Relaxed point defects in Ga2SeTe (P63mc)

Each is one defect in a periodic cell, named by the atoms that it adds and removes. Nearby atoms may have rearranged, and its site needn't be the most stable one. Unless it was free, the lattice is the bulk crystal's, which may come from another functional.

One Ga vacancy (Ga27Se14Te14, charge +1, atomic moments summing to 1.3 μB), relaxed in r2SCAN+rVV10:
55
Lattice="7.8379 6.7879 0 -1.9595 10.1818 0 0 0 16.524" pbc="T T T"
Se 0.185 11.208 1.673
Se 2.138 7.823 1.839
Se 4.074 11.234 1.827
Se 4.023 4.549 1.869
Se 5.952 14.605 1.858
Se 0.125 4.377 2.052
Se 6.099 7.889 2.05
Ga 0.131 8.953 2.805
Ga 2.091 12.4 2.788
Ga 0.333 2.083 2.98
Ga 2.057 5.628 3.037
Ga 5.985 5.581 3.033
Ga 4.019 9.026 3.013
Ga 5.937 12.376 3.032
Ga -0.068 9.067 5.239
Ga 1.877 12.563 5.209
Ga 3.941 9.067 5.441
Te 1.213 1.572 5.536
Ga 1.847 5.713 5.468
Ga 5.874 5.692 5.469
Ga 5.804 12.441 5.465
Te 3.849 4.539 6.731
Te 1.882 8.059 6.741
Te 3.713 11.381 6.713
Te -0.079 4.508 6.801
Te 5.876 7.964 6.815
Te 5.922 14.767 6.765
Se -0.012 2.261 10.106
Se 1.928 5.659 10.101
Se 5.852 5.662 10.097
Se -0.029 9.072 10.108
Se 3.896 9.05 10.096
Se 1.919 12.446 10.105
Se 5.847 12.447 10.092
Ga -0.024 4.526 11.189
Ga 3.901 4.528 11.191
Ga 1.939 7.924 11.187
Ga 5.87 7.925 11.191
Ga -0.015 11.319 11.225
Ga 3.896 11.315 11.183
Ga 5.861 14.711 11.189
Ga -0.009 4.526 13.621
Ga 3.912 4.536 13.625
Ga 1.956 7.908 13.622
Ga 5.876 7.918 13.625
Ga 3.919 11.299 13.62
Ga 5.86 14.697 13.625
Ga -0.011 11.314 13.652
Te -0.021 9.036 14.942
Te 1.956 12.452 14.941
Te -0.026 2.273 14.961
Te 1.935 5.653 14.956
Te 5.861 5.663 14.958
Te 3.899 9.044 14.953
Te 5.858 12.439 14.952

One Ga vacancy (Ga27Se14Te14, charge -1), relaxed in r2SCAN+rVV10:
55
Lattice="7.8379 6.7879 0 -1.9595 10.1818 0 0 0 16.524" pbc="T T T"
Se 2.115 7.989 1.739
Se 4.061 4.611 1.788
Se 3.999 11.272 1.757
Se 5.904 14.775 1.755
Se 0.106 4.503 1.946
Se 0.026 11.411 1.959
Se 6.164 8.084 2.328
Ga 0.086 9.033 2.84
Ga 2.095 12.49 2.848
Ga 5.9 12.507 2.834
Ga 2.068 5.755 2.855
Ga 5.964 5.66 3.073
Ga 3.959 9.105 3.057
Ga 0.238 2.422 3.619
Ga 1.938 5.666 5.277
Ga -0.013 8.913 5.264
Ga 1.954 12.418 5.259
Ga 5.726 12.444 5.253
Ga 5.833 5.639 5.514
Ga 3.9 8.944 5.489
Te -0.105 4.124 5.914
Te -0.32 11.388 5.967
Te 3.813 4.428 6.69
Te 1.861 7.849 6.744
Te 3.837 11.282 6.697
Te 5.909 14.611 6.699
Te 5.857 7.886 6.772
Se -0.013 2.279 10.085
Se 1.921 5.647 10.116
Se 5.854 5.645 10.104
Se -0.031 9.069 10.111
Se 3.881 9.053 10.11
Se 1.923 12.443 10.114
Se 5.855 12.439 10.112
Ga -0.021 4.52 11.224
Ga 3.902 4.524 11.206
Ga 1.933 7.915 11.201
Ga 5.877 7.924 11.17
Ga -0.025 11.324 11.219
Ga 3.898 11.313 11.202
Ga 5.866 14.706 11.205
Ga 3.908 4.53 13.64
Ga 1.951 7.911 13.633
Ga 5.886 7.926 13.604
Ga 3.903 11.319 13.635
Ga 5.869 14.71 13.639
Ga -0.011 4.518 13.657
Ga -0.019 11.325 13.652
Te 3.913 9.046 14.944
Te -0.031 2.261 14.995
Te 1.938 5.659 14.98
Te 5.858 5.677 14.958
Te -0.014 9.056 14.966
Te 5.853 12.448 14.972
Te 1.936 12.453 14.976

One Ga vacancy (Ga27Se14Te14, charge -3), loosely relaxed in r2SCAN+rVV10:
55
Lattice="7.8379 6.7879 0 -1.9595 10.1818 0 0 0 16.524" pbc="T T T"
Se 0.16 11.247 1.746
Se 3.939 4.452 1.795
Se 0.063 4.591 1.782
Se 2.002 7.901 1.778
Se 5.847 7.859 1.778
Se 4.054 11.3 1.808
Se 5.905 14.758 1.807
Ga 1.949 5.638 2.848
Ga 5.844 5.699 2.845
Ga 3.991 8.981 2.843
Ga 0.069 9.101 2.845
Ga 1.998 12.346 2.847
Ga 6.02 12.464 2.847
Ga 0.038 2.231 4.409
Ga 1.972 5.634 5.29
Ga 5.884 5.694 5.281
Ga 3.978 9.003 5.285
Ga 0.049 9.084 5.288
Ga 1.972 12.388 5.285
Ga 5.984 12.431 5.281
Te 0.063 4.397 6.522
Te 6.011 7.965 6.525
Te 3.967 4.486 6.598
Te 2.001 7.903 6.619
Te -0.028 11.346 6.553
Te 4.001 11.3 6.578
Te 5.912 14.716 6.583
Se -0.053 2.278 10.105
Se 1.896 5.666 10.099
Se 5.826 5.684 10.103
Se -0.047 9.076 10.107
Se 3.873 9.066 10.112
Se 1.899 12.453 10.106
Se 5.826 12.457 10.11
Ga -0.041 4.535 11.214
Ga 3.876 4.538 11.2
Ga 1.92 7.928 11.204
Ga 5.842 7.938 11.217
Ga -0.046 11.329 11.218
Ga 3.877 11.33 11.211
Ga 5.838 14.728 11.205
Ga 3.876 4.532 13.639
Ga 1.921 7.925 13.643
Ga 3.879 11.324 13.646
Ga 5.841 14.72 13.644
Ga -0.041 4.529 13.657
Ga 5.842 7.934 13.659
Ga -0.049 11.323 13.659
Te -0.053 2.273 15.014
Te 1.91 5.668 14.991
Te 5.826 5.665 14.984
Te -0.047 9.059 14.989
Te 3.864 9.064 14.986
Te 1.908 12.457 14.985
Te 5.825 12.459 14.989

One Ga vacancy (Ga27Se14Te14, charge -2, atomic moments summing to 0.7 μB), loosely relaxed in r2SCAN+rVV10:
55
Lattice="7.8379 6.7879 0 -1.9595 10.1818 0 0 0 16.524" pbc="T T T"
Se 2.016 7.897 1.711
Se 3.958 4.479 1.757
Se 4.031 11.286 1.762
Se 5.925 14.733 1.762
Se 0.063 11.305 1.941
Se 0.065 4.467 1.991
Se 5.969 7.929 1.996
Ga 1.993 5.667 2.844
Ga 0.086 9.045 2.837
Ga 3.951 9.001 2.843
Ga 2.041 12.381 2.842
Ga 5.964 12.472 2.849
Ga 5.876 5.649 2.852
Ga 0.013 2.266 4.338
Ga 5.909 5.607 5.283
Ga 2.036 5.697 5.283
Ga 0.071 8.987 5.276
Ga 3.892 9.037 5.275
Ga 2.051 12.448 5.272
Ga 5.881 12.466 5.28
Te 0.053 4.386 6.322
Te 6.024 7.988 6.329
Te -0.047 11.36 6.323
Te 3.971 4.513 6.655
Te 2.007 7.907 6.705
Te 3.965 11.282 6.65
Te 5.94 14.699 6.651
Se -0.057 2.275 10.094
Se 1.896 5.665 10.11
Se 5.818 5.681 10.116
Se -0.054 9.075 10.112
Se 3.869 9.063 10.113
Se 1.898 12.449 10.112
Se 5.831 12.46 10.112
Ga -0.044 4.526 11.215
Ga 3.869 4.533 11.212
Ga 1.915 7.93 11.209
Ga 5.843 7.942 11.22
Ga -0.055 11.331 11.219
Ga 3.881 11.328 11.208
Ga 5.834 14.728 11.211
Ga 1.917 7.922 13.647
Ga 3.88 11.325 13.645
Ga 5.84 14.718 13.65
Ga -0.044 4.518 13.654
Ga 3.874 4.529 13.651
Ga 5.854 7.937 13.659
Ga -0.06 11.329 13.658
Te -0.053 2.276 15.027
Te 1.901 5.661 14.983
Te 5.824 5.67 14.981
Te -0.049 9.065 14.982
Te 3.868 9.061 14.974
Te 1.903 12.448 14.98
Te 5.83 12.454 14.982

One Te vacancy (Ga28Se14Te13, charge +2), relaxed in r2SCAN+rVV10:
55
Lattice="7.8379 6.7879 0 -1.9595 10.1818 0 0 0 16.524" pbc="T T T"
Se 0.039 4.506 1.827
Se 3.958 4.514 1.831
Se 2.004 7.904 1.833
Se 5.925 7.909 1.826
Se 0.03 11.302 1.83
Se 3.959 11.304 1.836
Se 5.92 14.697 1.833
Ga 0.026 2.252 2.935
Ga 1.984 5.641 2.928
Ga 5.909 5.654 2.928
Ga 0.034 9.04 2.927
Ga 3.955 9.037 2.926
Ga 1.979 12.432 2.926
Ga 5.915 12.431 2.93
Ga 0.023 2.259 5.366
Ga 5.904 5.645 5.361
Ga 1.992 5.654 5.361
Ga 0.026 9.037 5.361
Ga 3.942 9.053 5.36
Ga 1.985 12.44 5.359
Ga 5.901 12.436 5.364
Te 0.041 4.522 6.682
Te 3.956 4.515 6.685
Te 2 7.912 6.685
Te 5.91 7.909 6.678
Te 0.036 11.302 6.68
Te 3.95 11.308 6.688
Te 5.915 14.695 6.684
Se -0.034 2.268 10.073
Se 5.857 5.644 10.075
Se 1.936 5.681 10.079
Se -0.033 9.034 10.09
Se 3.852 9.061 10.094
Se 1.942 12.469 10.075
Se 5.816 12.458 10.072
Ga -0.031 4.545 11.065
Ga 5.845 7.918 11.064
Ga -0.011 11.314 11.072
Ga 3.897 4.543 11.18
Ga 1.926 7.917 11.216
Ga 3.889 11.32 11.184
Ga 5.857 14.704 11.194
Ga -0.037 4.891 13.486
Ga 5.571 7.732 13.487
Ga 0.299 11.15 13.494
Ga 3.887 4.576 13.626
Ga 3.867 11.302 13.628
Ga 5.865 14.705 13.646
Ga 1.905 7.913 13.685
Te 5.879 5.693 15.038
Te 3.929 9.038 15.025
Te 5.848 12.366 15.03
Te 1.884 12.505 15.024
Te 1.888 5.598 15.052
Te -0.078 9.116 15.058

One Te vacancy (Ga28Se14Te13, charge -2), loosely relaxed in r2SCAN+rVV10:
55
Lattice="7.8379 6.7879 0 -1.9595 10.1818 0 0 0 16.524" pbc="T T T"
Se 0.017 4.498 1.848
Se 3.946 4.514 1.817
Se 1.986 7.896 1.823
Se 5.919 7.918 1.842
Se 0.006 11.307 1.848
Se 3.931 11.297 1.824
Se 5.9 14.694 1.833
Ga 1.978 5.638 2.926
Ga 5.889 5.649 2.925
Ga 0.015 9.03 2.925
Ga 3.929 9.037 2.92
Ga 1.968 12.438 2.925
Ga 5.878 12.428 2.925
Ga 0.01 2.253 2.976
Ga 0.012 2.258 5.406
Ga 1.983 5.648 5.362
Ga 5.887 5.657 5.362
Ga 0.015 9.04 5.36
Ga 3.934 9.051 5.355
Ga 1.978 12.44 5.363
Ga 5.887 12.434 5.36
Te 0.027 4.536 6.705
Te 3.949 4.515 6.705
Te 1.991 7.913 6.697
Te 5.889 7.909 6.714
Te 0.037 11.297 6.704
Te 3.945 11.302 6.706
Te 5.901 14.698 6.693
Se 0.051 2.319 9.891
Se 0.016 9.011 10.049
Se 2.021 12.5 10.048
Se 1.985 5.654 10.068
Se 5.928 5.735 10.149
Se 5.82 12.465 10.088
Se 3.95 9.046 10.187
Ga -0.016 4.506 11.191
Ga 3.967 4.564 11.187
Ga 1.96 7.892 11.185
Ga 3.892 11.338 11.235
Ga 0.022 11.357 11.201
Ga 5.919 14.713 11.201
Ga 6.08 8.027 11.269
Ga -0.389 4.063 13.612
Ga 3.932 4.612 13.632
Ga 1.933 7.781 13.615
Ga 6.667 8.41 13.644
Ga -0.568 11.353 13.643
Ga 5.871 14.705 13.647
Ga 3.701 11.257 13.679
Te 1.706 5.427 14.812
Te 4.006 8.917 14.807
Te 5.94 5.891 14.856
Te 0.032 9.035 14.916
Te 5.716 12.42 14.927
Te 1.684 12.48 14.851

One Te vacancy (Ga28Se14Te13, charge -1, atomic moments summing to 0.6 μB), relaxed in r2SCAN+rVV10:
55
Lattice="7.8379 6.7879 0 -1.9595 10.1818 0 0 0 16.524" pbc="T T T"
Se 0.026 4.502 1.838
Se 3.95 4.517 1.814
Se 1.99 7.901 1.819
Se 5.92 7.917 1.84
Se 0.012 11.307 1.837
Se 3.937 11.3 1.82
Se 5.908 14.693 1.825
Ga 1.982 5.642 2.918
Ga 5.897 5.646 2.918
Ga 0.02 9.034 2.918
Ga 3.934 9.041 2.917
Ga 1.972 12.439 2.917
Ga 5.887 12.429 2.919
Ga 0.016 2.255 2.96
Ga 0.013 2.255 5.389
Ga 1.985 5.654 5.352
Ga 5.892 5.654 5.352
Ga 0.017 9.039 5.352
Ga 3.935 9.051 5.352
Ga 1.978 12.44 5.352
Ga 5.889 12.438 5.353
Te 0.031 4.533 6.685
Te 3.95 4.516 6.689
Te 1.992 7.914 6.688
Te 5.891 7.907 6.697
Te 0.038 11.297 6.688
Te 3.944 11.306 6.694
Te 5.902 14.7 6.685
Se 0.007 2.296 9.887
Se 1.936 5.653 10.1
Se -0.014 9.052 10.099
Se 5.821 12.445 10.111
Se 1.955 12.48 10.122
Se 5.897 5.708 10.151
Se 3.927 9.044 10.169
Ga -0.032 4.463 11.168
Ga 3.929 4.569 11.211
Ga 1.944 7.907 11.193
Ga 6.011 8.002 11.243
Ga 3.882 11.32 11.241
Ga -0.063 11.373 11.182
Ga 5.891 14.701 11.21
Ga -0.262 4.068 13.605
Ga 3.949 4.635 13.647
Ga 1.938 7.823 13.621
Ga 6.554 8.341 13.636
Ga -0.508 11.437 13.639
Ga 5.918 14.668 13.648
Ga 3.739 11.266 13.677
Te 4.043 8.92 14.835
Te 1.739 5.459 14.853
Te 5.989 5.858 14.868
Te 0.021 9.097 14.925
Te 5.783 12.363 14.935
Te 1.732 12.498 14.878

One Se vacancy (Ga28Se13Te14, charge +2), relaxed in r2SCAN+rVV10:
55
Lattice="7.8379 6.7879 0 -1.9595 10.1818 0 0 0 16.524" pbc="T T T"
Se 0.033 4.52 1.793
Se 3.95 4.511 1.804
Se 1.99 7.915 1.808
Se 5.904 7.908 1.795
Se 0.029 11.305 1.797
Se 3.95 11.312 1.804
Se 5.907 14.702 1.808
Ga 0.015 2.256 2.883
Ga 1.981 5.648 2.893
Ga 5.893 5.652 2.901
Ga 0.016 9.046 2.901
Ga 3.942 9.051 2.896
Ga 1.974 12.433 2.902
Ga 5.904 12.438 2.897
Ga 0.014 2.262 5.312
Ga 1.975 5.651 5.327
Ga 5.892 5.664 5.335
Ga 0.011 9.051 5.335
Ga 3.943 9.052 5.331
Ga 1.967 12.439 5.336
Ga 5.9 12.436 5.332
Te 1.989 7.914 6.642
Te 0.031 4.511 6.655
Te 3.945 4.521 6.651
Te 5.917 7.924 6.66
Te 0.011 11.312 6.657
Te 3.944 11.312 6.654
Te 5.9 14.7 6.652
Se 1.93 5.65 10.049
Se -0.039 9.06 10.037
Se 3.878 9.052 10.045
Se 1.995 12.435 10.041
Se 5.874 12.513 10.043
Se 5.79 5.636 10.052
Ga 3.865 4.471 11.226
Ga 1.926 7.92 11.173
Ga 3.98 11.323 11.205
Ga 5.826 14.787 11.22
Ga -0.028 5.026 11.339
Ga 5.428 7.675 11.331
Ga 0.427 11.083 11.325
Ga 1.938 7.911 13.63
Ga 3.924 11.315 13.644
Ga 3.892 4.509 13.664
Ga -0.015 4.565 13.73
Ga 5.838 7.909 13.721
Ga 0.01 11.305 13.717
Ga 5.852 14.723 13.659
Te -0.025 2.27 14.928
Te 5.84 5.649 14.997
Te 1.954 5.673 15.002
Te -0.024 9.036 14.984
Te 3.867 9.064 14.977
Te 1.958 12.441 14.995
Te 5.837 12.464 14.998

One Se vacancy (Ga28Se13Te14, charge -2), relaxed in r2SCAN+rVV10:
55
Lattice="7.8379 6.7879 0 -1.9595 10.1818 0 0 0 16.524" pbc="T T T"
Se 0.047 4.498 1.893
Se 3.972 4.498 1.9
Se 2.012 7.892 1.9
Se 5.914 7.876 1.885
Se 0.044 11.276 1.895
Se 3.962 11.262 1.907
Se 5.917 14.683 1.906
Ga 0.024 2.227 2.977
Ga 1.995 5.627 2.995
Ga 5.908 5.633 3.019
Ga 0.038 9.018 3
Ga 3.961 9.006 3.02
Ga 1.994 12.412 2.992
Ga 5.909 12.414 2.993
Ga 0.017 2.228 5.411
Ga 1.986 5.624 5.431
Ga 0.027 9.007 5.433
Ga 1.979 12.42 5.427
Ga 5.889 12.408 5.428
Ga 5.898 5.629 5.459
Ga 3.951 9.007 5.459
Te 0.03 4.484 6.755
Te 3.945 4.488 6.779
Te 1.994 7.877 6.779
Te 5.933 7.893 6.799
Te 0.024 11.278 6.751
Te 3.943 11.279 6.768
Te 5.914 14.666 6.765
Se 1.705 12.395 10.039
Se 5.701 12.451 10.043
Se 1.778 5.568 10.09
Se 5.72 5.588 10.09
Se -0.115 8.938 10.051
Se 3.815 9.025 10.135
Ga 3.814 4.469 11.107
Ga 1.883 7.86 11.099
Ga 7.259 8.791 11.143
Ga -0.265 11.18 11.097
Ga 3.71 11.268 11.056
Ga 5.686 14.691 11.098
Ga -0.273 4.482 11.176
Ga 6.049 8.069 13.199
Ga 3.846 4.522 13.548
Ga 1.91 7.912 13.528
Ga 3.851 11.413 13.49
Ga 5.872 14.704 13.527
Ga -0.047 4.659 13.63
Ga 0.019 11.341 13.564
Te 3.983 9.064 14.634
Te 5.849 5.827 14.655
Te -0.035 9.054 14.917
Te 0.017 2.335 14.95
Te 1.956 5.72 14.975
Te 1.952 12.481 14.968
Te 5.756 12.499 14.959

One Se vacancy (Ga28Se13Te14, charge -1, atomic moments summing to 0.6 μB), relaxed in r2SCAN+rVV10:
55
Lattice="7.8379 6.7879 0 -1.9595 10.1818 0 0 0 16.524" pbc="T T T"
Se 0.037 4.503 1.878
Se 3.958 4.493 1.877
Se 1.998 7.889 1.874
Se 5.907 7.876 1.869
Se 0.041 11.272 1.876
Se 3.951 11.272 1.879
Se 5.91 14.675 1.88
Ga 0.022 2.227 2.954
Ga 1.988 5.628 2.976
Ga 5.9 5.623 2.985
Ga 0.026 9.012 2.978
Ga 3.947 9.012 2.982
Ga 1.985 12.412 2.978
Ga 5.898 12.413 2.979
Ga 0.013 2.229 5.385
Ga 1.983 5.624 5.41
Ga 5.899 5.632 5.422
Ga 0.022 9.011 5.411
Ga 3.943 9.017 5.42
Ga 1.973 12.417 5.411
Ga 5.885 12.407 5.412
Te 0.028 4.481 6.729
Te 3.949 4.491 6.745
Te 1.993 7.881 6.745
Te 0.015 11.282 6.727
Te 3.937 11.279 6.746
Te 5.91 14.669 6.738
Te 5.921 7.896 6.756
Se 1.801 5.587 10.092
Se 5.8 5.63 10.086
Se -0.1 9.019 10.061
Se 1.749 12.425 10.077
Se 5.771 12.418 10.06
Se 3.894 9.017 10.152
Ga 3.874 4.526 11.107
Ga 1.918 7.915 11.092
Ga -0.206 11.256 11.145
Ga 3.767 11.255 11.075
Ga 5.739 14.702 11.099
Ga -0.183 4.509 11.204
Ga 7.119 8.698 11.252
Ga 5.995 8.034 13.367
Ga 3.853 4.548 13.535
Ga 1.893 7.921 13.52
Ga 3.84 11.381 13.507
Ga 5.863 14.703 13.527
Ga -0.074 11.351 13.631
Ga -0.046 4.541 13.678
Te 5.843 5.767 14.738
Te 3.931 9.057 14.714
Te 1.929 5.709 14.934
Te -0.045 9.053 14.911
Te 1.914 12.487 14.917
Te 5.777 12.476 14.921
Te -0.025 2.305 15.07

One interstitial Ga atom (Ga29Se14Te14, charge -1), loosely relaxed in r2SCAN+rVV10:
57
Lattice="7.8379 6.7879 0 -1.9595 10.1818 0 0 0 16.524" pbc="T T T"
Se 3.882 4.399 1.681
Se 6.005 7.922 1.693
Se 6.086 14.574 1.705
Se 0.097 4.471 1.78
Se 2.063 7.846 1.846
Se 0.11 11.231 1.824
Se 4.03 11.255 1.786
Ga 5.952 5.529 2.667
Ga 0.097 2.197 2.895
Ga 4.036 8.917 2.884
Ga 2.068 12.374 2.859
Ga 5.99 12.35 2.874
Ga 2.075 5.603 2.952
Ga 0.037 9.002 2.952
Ga 4.509 6.286 4.614
Ga 5.479 16.505 4.57
Ga 0.104 2.286 5.333
Ga 4.033 9.08 5.309
Ga 2.075 12.45 5.293
Ga 5.935 12.447 5.325
Ga 1.91 5.505 5.413
Ga 0.179 8.97 5.401
Te 4.006 4.483 6.638
Te 5.977 7.781 6.565
Te 0.144 11.306 6.636
Te 5.943 14.71 6.626
Te 2.143 7.846 6.679
Te 3.998 11.308 6.684
Te -0.043 4.493 6.8
Se -0.036 2.314 10.08
Se 1.926 5.711 10.082
Se 5.846 5.715 10.087
Se -0.033 9.11 10.069
Se 3.887 9.109 10.082
Se 1.932 12.503 10.076
Se 5.842 12.511 10.089
Ga -0.025 4.58 11.175
Ga 3.896 4.579 11.177
Ga 1.933 7.977 11.171
Ga 5.856 7.976 11.182
Ga -0.017 11.366 11.17
Ga 3.895 11.369 11.179
Ga 5.86 14.772 11.179
Ga -0.013 4.573 13.608
Ga 3.891 4.577 13.609
Ga 1.938 7.97 13.603
Ga 5.863 7.973 13.614
Ga -0.02 11.361 13.601
Ga 3.898 11.359 13.608
Ga 5.861 14.753 13.61
Te -0.023 2.315 14.941
Te 1.928 5.715 14.941
Te 5.846 5.706 14.934
Te -0.03 9.104 14.936
Te 3.886 9.099 14.939
Te 1.927 12.496 14.931
Te 5.85 12.489 14.932

One interstitial Ga atom (Ga29Se14Te14, charge -3), loosely relaxed in r2SCAN+rVV10:
57
Lattice="7.8379 6.7879 0 -1.9595 10.1818 0 0 0 16.524" pbc="T T T"
Se 0.068 4.63 1.642
Se 2.062 7.89 1.626
Se 5.848 14.708 1.646
Se 3.984 4.552 1.706
Se 5.878 7.925 1.65
Se 4.005 11.309 1.673
Se 0.084 11.321 1.79
Ga -0.03 2.34 2.791
Ga 2.019 5.675 2.803
Ga 5.913 5.7 2.812
Ga 0.044 8.93 2.787
Ga 3.937 9.062 2.777
Ga 5.924 12.473 2.785
Ga 2.085 12.483 2.852
Ga 0.134 2.27 5.203
Ga 2.044 5.677 5.244
Ga 0.059 9.053 5.198
Ga 3.926 9.059 5.21
Ga 5.963 12.458 5.217
Ga 5.957 5.74 5.253
Ga 2.106 12.491 5.261
Ga 0.182 11.32 5.829
Te 0.099 4.55 6.534
Te 5.93 8.019 6.526
Te 5.935 14.701 6.527
Te 4.033 4.561 6.558
Te 2.013 7.925 6.57
Te 4.039 11.304 6.555
Te -0.756 11.135 8.2
Se 5.868 5.756 10.127
Se 3.724 8.992 10.139
Se 2.163 12.524 10.088
Se 5.831 12.481 10.098
Se 1.958 5.525 10.165
Se 0.022 8.67 10.295
Se -0.411 2.521 10.42
Ga -0.033 11.309 10.694
Ga 3.99 4.533 11.209
Ga 3.96 11.269 11.193
Ga -0.116 4.713 11.347
Ga 5.635 7.96 11.313
Ga 5.771 14.664 11.251
Ga 1.961 7.706 11.351
Ga -0.037 11.281 13.204
Ga 3.909 4.535 13.632
Ga 3.958 11.255 13.618
Ga -0.029 4.638 13.738
Ga 2.01 7.827 13.746
Ga 5.744 7.861 13.708
Ga 5.775 14.653 13.663
Te 0.015 2.213 14.756
Te -0.053 9.1 14.784
Te 1.862 12.359 14.76
Te 1.976 5.595 15.099
Te 5.819 5.622 15.053
Te 3.879 9.077 15.077
Te 5.804 12.441 15.068

One interstitial Ga atom (Ga29Se14Te14, charge -2, atomic moments summing to 0.6 μB), loosely relaxed in r2SCAN+rVV10:
57
Lattice="7.8379 6.7879 0 -1.9595 10.1818 0 0 0 16.524" pbc="T T T"
Se 0.067 4.592 1.668
Se 3.986 4.56 1.7
Se 2.029 7.918 1.668
Se 5.898 7.928 1.662
Se 4.005 11.309 1.669
Se 5.883 14.72 1.686
Se 0.088 11.348 1.788
Ga -0.014 2.321 2.8
Ga 2.017 5.678 2.799
Ga 5.913 5.701 2.813
Ga 0.039 9.015 2.802
Ga 3.949 9.065 2.785
Ga 2.103 12.5 2.842
Ga 5.925 12.459 2.786
Ga 0.065 2.23 5.219
Ga 2.031 5.66 5.233
Ga -0.012 9.054 5.227
Ga 3.915 9.059 5.218
Ga 5.951 12.412 5.215
Ga 5.922 5.707 5.253
Ga 2.123 12.492 5.252
Ga 0.181 11.367 5.875
Te 0.094 4.527 6.534
Te 1.977 7.922 6.546
Te 5.896 14.655 6.522
Te 3.999 4.55 6.572
Te 5.892 7.98 6.552
Te 4.023 11.297 6.574
Te -0.713 11.012 8.203
Se 1.967 5.551 10.138
Se 5.865 5.74 10.108
Se 3.752 9.005 10.115
Se 2.146 12.528 10.079
Se 5.83 12.482 10.09
Se 0.023 8.682 10.295
Se -0.343 2.513 10.365
Ga -0.004 11.309 10.756
Ga 3.978 4.538 11.212
Ga 3.953 11.278 11.19
Ga 5.765 14.665 11.249
Ga -0.093 4.718 11.317
Ga 1.99 7.727 11.327
Ga 5.678 7.958 11.269
Ga -0.024 11.287 13.253
Ga 3.909 4.546 13.636
Ga 3.955 11.266 13.614
Ga -0.027 4.634 13.719
Ga 2.001 7.843 13.73
Ga 5.766 7.878 13.675
Ga 5.785 14.669 13.662
Te 0.015 2.225 14.764
Te -0.046 9.102 14.799
Te 1.877 12.375 14.774
Te 5.826 5.644 15.037
Te 5.81 12.451 15.05
Te 1.967 5.613 15.083
Te 3.886 9.075 15.052

One interstitial Te atom (Ga28Se14Te15, charge +2), loosely relaxed in r2SCAN+rVV10:
57
Lattice="7.8379 6.7879 0 -1.9595 10.1818 0 0 0 16.524" pbc="T T T"
Ga 0.37 2.339 1.181
Se 0.45 11.092 1.335
Se 0.125 4.749 1.549
Se 3.972 4.475 1.783
Se 5.912 14.646 1.848
Se 2.138 7.856 1.861
Se 4.04 11.27 1.85
Se 6.031 7.917 1.989
Ga 0.071 9.04 2.807
Ga 2 12.389 2.823
Ga 2.038 5.59 2.917
Ga 5.987 12.358 2.927
Ga 5.9 5.51 2.969
Ga 3.931 9.096 3.032
Te 0.054 1.426 3.933
Ga -0.027 9.052 5.245
Ga 1.896 12.417 5.266
Ga 1.92 5.572 5.353
Ga 5.818 5.706 5.415
Ga 5.878 12.416 5.365
Ga 3.94 9.013 5.47
Ga -0.287 2.287 6.333
Te 1.892 7.891 6.622
Te 5.877 14.729 6.612
Te 3.875 4.428 6.667
Te 3.879 11.331 6.664
Te 0.047 11.243 6.755
Te -0.031 4.718 6.935
Te 5.563 7.721 7.117
Se 1.975 5.673 10.149
Se 0.011 9.064 10.135
Se 1.968 12.447 10.131
Se 5.885 12.456 10.144
Se 0.011 2.273 10.178
Se 5.9 5.662 10.165
Se 3.931 9.075 10.163
Ga 3.942 4.525 11.22
Ga 0.021 4.552 11.233
Ga 1.982 7.938 11.23
Ga 5.896 7.928 11.243
Ga 0.035 11.312 11.231
Ga 3.938 11.333 11.235
Ga 5.908 14.712 11.232
Ga 3.977 4.542 13.638
Ga 0.048 4.647 13.673
Ga 2.023 7.93 13.658
Ga 5.831 7.883 13.682
Ga 0.128 11.257 13.668
Ga 3.974 11.314 13.655
Ga 5.897 14.712 13.652
Te 0.047 2.281 14.897
Te 2.034 5.679 14.988
Te 5.911 5.66 15.022
Te 0.021 9.007 14.976
Te 3.94 9.078 15.031
Te 2.019 12.48 14.967
Te 5.887 12.463 15.001

One interstitial Te atom (Ga28Se14Te15, charge -2), loosely relaxed in r2SCAN+rVV10:
57
Lattice="7.8379 6.7879 0 -1.9595 10.1818 0 0 0 16.524" pbc="T T T"
Se 0.052 4.474 1.74
Se 5.913 7.868 1.748
Se 5.922 14.647 1.74
Se 3.961 4.471 1.823
Se 1.999 7.885 1.777
Se 0.009 11.255 1.816
Se 3.984 11.26 1.815
Ga -0.009 2.233 2.859
Ga 1.972 5.624 2.875
Ga 5.938 5.616 2.866
Ga 0.009 8.981 2.87
Ga 3.96 8.989 2.874
Ga 1.985 12.374 2.901
Ga 5.949 12.405 2.858
Ga -0.016 2.239 5.278
Ga 1.979 5.627 5.308
Ga 5.935 5.616 5.3
Ga -0.001 8.982 5.296
Ga 3.963 8.995 5.294
Ga 1.985 12.385 5.328
Ga 5.94 12.398 5.277
Te 0.044 4.481 6.642
Te 3.967 4.493 6.604
Te 1.997 7.899 6.62
Te 5.914 7.87 6.646
Te -0.017 11.258 6.586
Te 3.995 11.259 6.599
Te 5.912 14.629 6.647
Te 1.951 12.02 9.441
Se 1.814 5.853 9.783
Se 5.871 5.757 9.871
Se -0.305 9.058 9.947
Se 0.075 2.382 10.021
Se 3.961 8.994 9.985
Se 5.829 12.394 10.073
Ga 1.769 8.042 10.898
Ga 5.97 7.93 10.995
Ga 0.033 11.303 11.033
Ga 3.836 11.256 11.037
Ga 0.118 4.644 11.066
Ga 5.659 14.691 11.057
Ga 3.805 5.948 11.542
Se 3.727 3.631 12.158
Ga 2.171 7.647 13.294
Ga 5.873 7.775 13.423
Ga 0.099 4.501 13.502
Ga 0.11 11.226 13.489
Ga 3.768 11.265 13.485
Ga 5.793 14.627 13.481
Ga 3.879 4.291 14.377
Te 0.047 2.192 14.744
Te 0.014 8.882 14.687
Te 5.818 12.325 14.74
Te 3.934 8.936 14.75
Te 5.981 5.662 15.035
Te 1.833 5.7 15.103
Te 1.941 12.047 15.286
